Relaxed structures from a DFT study of SiMe3(OEt) adsorbed on bare monoclinic WO3(001)

They can include metastable forms and reference structures, such as a clean host or a free molecule. Learned potentials proposed many of the starting structures, and made any amorphous part.

A slab (C5H14O97SiW32), relaxed in r2SCAN+rVV10 with the first 64 atoms held:
149
Lattice="10.4162 0 0 -0.0416 10.4161 0 0 0 40" pbc="T T F"
O 4.424 1.112 5
O 9.318 1.441 5.007
O 9.612 6.32 5
O 4.089 6.649 5.007
W 4.149 1.048 6.661
W 9.277 1.123 6.662
O 8.126 4.812 6.746
O 2.88 4.854 6.699
W 4.048 6.331 6.662
W 9.336 6.256 6.661
O 2.897 10.02 6.746
O 8.067 10.062 6.699
O 2.665 2.281 6.782
O 5.561 5.127 6.781
O 7.852 7.489 6.782
O 0.332 10.335 6.781
O 7.856 2.3 7.171
O 0.109 2.528 7.24
O 5.28 2.561 7.194
O 0.368 5.108 7.168
O 2.628 7.508 7.171
O 5.297 7.737 7.24
O 0.051 7.769 7.194
O 5.555 10.316 7.168
W 1.564 3.659 7.407
W 6.673 3.763 7.408
W 6.751 8.867 7.407
W 1.444 8.971 7.408
O 9.296 0.739 8.964
O 3.805 1.02 8.976
O 4.067 5.947 8.964
O 8.992 6.228 8.976
O 1.916 3.687 9.095
O 6.723 4.072 9.104
O 7.103 8.895 9.095
O 1.494 9.28 9.104
W 4.215 0.994 10.665
W 9.344 1.102 10.664
O 0.459 2.131 10.727
O 5.624 2.179 10.667
O 8.207 2.538 10.728
O 0.05 4.708 10.725
W 9.402 6.202 10.665
W 4.115 6.31 10.664
O 5.646 7.339 10.727
O 0.395 7.387 10.667
O 2.978 7.746 10.728
O 5.237 9.916 10.725
O 3.039 2.491 11.233
O 5.211 4.751 11.222
O 2.626 5.152 11.223
O 8.226 7.699 11.233
O -0.018 9.959 11.222
O 7.813 10.36 11.223
W 1.601 3.622 11.293
W 6.707 3.693 11.293
O 7.883 5.107 11.284
W 6.788 8.83 11.293
W 1.478 8.902 11.293
O 2.654 10.315 11.284
O 4.554 1.029 12.857
O 9.432 1.367 12.868
O 9.741 6.237 12.857
O 4.203 6.575 12.868
O 6.747 3.263 12.977
O 1.206 3.607 13.015
O 1.513 8.476 12.979
O 6.378 8.808 12.985
W 9.436 0.941 14.557
W 4.2 1.017 14.562
O 2.709 2.131 14.606
O 3.058 4.714 14.598
O 5.724 5.084 14.633
W 4.245 6.183 14.563
W 9.346 6.253 14.554
O 7.882 7.341 14.576
O 8.237 9.928 14.553
O 8.32 4.691 14.655
O 3.084 9.903 14.659
O 0.481 10.289 14.659
W 1.547 3.626 15.038
O 7.958 2.09 15.109
O 0.135 2.464 15.138
O 5.299 2.501 15.091
O 0.488 5.103 15.127
O 2.727 7.292 15.095
O 0.068 7.697 15.098
O 5.661 10.332 15.133
W 6.841 3.564 15.193
O 5.313 7.659 15.178
W 1.614 8.765 15.185
W 6.748 8.841 15.177
O 9.445 0.625 16.743
O 4.227 5.767 16.73
O 8.989 6.197 16.723
O 3.84 1.007 16.758
O 1.944 3.51 16.888
O 6.85 3.879 16.901
O 7.176 8.811 16.857
O 1.653 9.059 16.897
W 4.19 0.94 18.448
W 4.283 6.102 18.424
W 9.331 6.186 18.414
W 9.443 0.867 18.453
O 0.21 4.75 18.535
O 5.65 7.338 18.588
O 5.404 9.994 18.604
O 5.58 2.162 18.745
O 8.264 2.319 18.715
W 1.646 3.56 18.72
O 0.383 7.317 18.674
O 0.423 2.128 18.818
O 3.066 7.494 18.75
O 2.833 4.965 19.024
O 0.192 9.962 19.033
O 3.021 2.335 19.127
O 5.42 4.803 19.146
O 8.25 7.548 19.084
O 2.881 10.158 19.145
O 8.038 10.216 19.131
W 6.859 3.512 19.249
O 8.122 4.963 19.162
W 1.626 8.698 19.199
W 6.781 8.777 19.184
H 1.45 5.899 20.577
H 1.891 0.828 20.844
O 6.456 8.745 20.843
O 6.879 3.248 20.922
O 1.263 3.849 20.862
O 1.588 8.439 20.874
H 10.278 5.348 21.211
C 0.946 5.22 21.253
H 0.246 0.846 21.48
C 1.287 1.082 21.711
H 9.254 2.984 21.905
Si 1.509 2.821 22.241
H 3.945 3.035 22.154
H 1.281 5.398 22.272
H 1.589 0.424 22.531
C 3.177 3.229 22.908
C 9.384 3.171 22.979
H 8.922 4.138 23.19
H 3.258 4.275 23.207
O 0.366 3.29 23.303
H 7.67 2.025 23.541
H 9.181 1.106 23.567
C 8.731 2.075 23.786
H 3.401 2.615 23.782
H 8.84 2.272 24.853

A slab (C5H14O97SiW32), relaxed in r2SCAN+rVV10 with the first 64 atoms held:
149
Lattice="10.4162 0 0 -0.0416 10.4161 0 0 0 40" pbc="T T F"
O 4.424 1.112 5
O 9.318 1.441 5.007
O 9.612 6.32 5
O 4.089 6.649 5.007
W 4.149 1.048 6.661
W 9.277 1.123 6.662
O 8.126 4.812 6.746
O 2.88 4.854 6.699
W 4.048 6.331 6.662
W 9.336 6.256 6.661
O 2.897 10.02 6.746
O 8.067 10.062 6.699
O 2.665 2.281 6.782
O 5.561 5.127 6.781
O 7.852 7.489 6.782
O 0.332 10.335 6.781
O 7.856 2.3 7.171
O 0.109 2.528 7.24
O 5.28 2.561 7.194
O 0.368 5.108 7.168
O 2.628 7.508 7.171
O 5.297 7.737 7.24
O 0.051 7.769 7.194
O 5.555 10.316 7.168
W 1.564 3.659 7.407
W 6.673 3.763 7.408
W 6.751 8.867 7.407
W 1.444 8.971 7.408
O 9.296 0.739 8.964
O 3.805 1.02 8.976
O 4.067 5.947 8.964
O 8.992 6.228 8.976
O 1.916 3.687 9.095
O 6.723 4.072 9.104
O 7.103 8.895 9.095
O 1.494 9.28 9.104
W 4.215 0.994 10.665
W 9.344 1.102 10.664
O 0.459 2.131 10.727
O 5.624 2.179 10.667
O 8.207 2.538 10.728
O 0.05 4.708 10.725
W 9.402 6.202 10.665
W 4.115 6.31 10.664
O 5.646 7.339 10.727
O 0.395 7.387 10.667
O 2.978 7.746 10.728
O 5.237 9.916 10.725
O 3.039 2.491 11.233
O 5.211 4.751 11.222
O 2.626 5.152 11.223
O 8.226 7.699 11.233
O -0.018 9.959 11.222
O 7.813 10.36 11.223
W 1.601 3.622 11.293
W 6.707 3.693 11.293
O 7.883 5.107 11.284
W 6.788 8.83 11.293
W 1.478 8.902 11.293
O 2.654 10.315 11.284
O 4.554 1.029 12.857
O 9.432 1.367 12.868
O 9.741 6.237 12.857
O 4.203 6.575 12.868
O 6.741 3.278 12.98
O 1.209 3.583 13.016
O 1.509 8.487 12.978
O 6.389 8.79 12.986
W 4.261 0.988 14.571
W 9.403 0.976 14.563
O 3.044 4.726 14.602
W 4.206 6.231 14.572
W 9.406 6.233 14.564
O 7.906 7.33 14.626
O 8.227 9.932 14.557
O 2.726 2.134 14.658
O 8.303 4.706 14.681
O 5.686 5.08 14.69
O 3.071 9.915 14.677
O 0.459 10.288 14.686
W 1.584 3.589 15.018
O 7.958 2.107 15.105
O 5.313 2.48 15.103
O 0.48 5.078 15.103
O 2.722 7.319 15.091
O 0.079 7.692 15.105
O 5.663 10.298 15.118
O 0.148 2.443 15.181
W 6.822 3.613 15.2
O 5.321 7.648 15.193
W 1.594 8.822 15.21
W 6.798 8.796 15.189
O 9.41 0.547 16.747
O 3.847 0.978 16.773
O 4.145 5.795 16.779
O 9.069 6.191 16.767
O 1.958 3.593 16.91
O 6.841 3.873 16.924
O 7.174 8.794 16.886
O 1.636 9.072 16.934
W 9.437 0.859 18.437
W 4.196 0.921 18.457
W 4.248 6.107 18.469
W 9.364 6.189 18.46
O 0.457 2.11 18.641
O 5.654 7.3 18.622
O 5.376 9.95 18.613
O 5.604 2.12 18.746
O 8.291 2.329 18.679
W 1.67 3.556 18.714
O 0.207 4.751 18.686
O 0.406 7.331 18.741
O 3.073 7.531 18.817
O 3.059 2.357 19.108
O 5.396 4.766 19.116
O 2.804 4.985 19.132
O 8.095 4.98 19.136
O 8.271 7.554 19.115
O 0.172 9.984 19.112
O 8.008 10.224 19.123
W 6.859 3.514 19.198
W 6.786 8.761 19.185
O 2.859 10.197 19.195
W 1.623 8.73 19.26
H 9.594 3.624 20.479
O 6.458 8.737 20.844
O 6.924 3.249 20.872
O 1.204 3.473 20.875
O 1.596 8.497 20.939
H 4.309 3.499 20.975
H 10.104 2.075 21.211
C 10.237 3.159 21.215
H 3.931 5.092 21.628
C 3.902 4.022 21.836
H 1.579 6.054 21.94
H 2.39 1.012 22.2
H 10.017 3.553 22.205
Si 2.216 3.457 22.286
H 4.563 3.831 22.686
C 2.129 1.746 22.967
C 1.332 5.877 22.994
H 0.273 6.12 23.123
H 1.133 1.503 23.342
O 1.487 4.483 23.323
H 2.041 7.787 23.643
H 2.832 1.629 23.794
H 3.25 6.501 23.75
C 2.193 6.735 23.888
H 1.937 6.572 24.936

The free adsorbate (C5H14OSi), relaxed in r2SCAN+rVV10:
21
C5H14OSi
Si 0.877 -0.03 0.095
C 0.939 -1.537 1.197
H 1.901 -1.603 1.712
H 0.163 -1.511 1.966
H 0.808 -2.454 0.619
C 1.059 1.507 1.141
H 0.295 1.56 1.92
H 0.982 2.411 0.534
H 2.031 1.525 1.64
C 2.189 -0.11 -1.218
H 2.054 -0.992 -1.847
H 2.145 0.768 -1.865
H 3.189 -0.157 -0.782
C -2.907 0.026 -1.14
C -1.815 0.136 -0.1
O -0.553 0.01 -0.736
H -2.795 0.808 -1.891
H -2.855 -0.94 -1.643
H -3.889 0.126 -0.676
H -1.879 1.105 0.414
H -1.937 -0.648 0.659
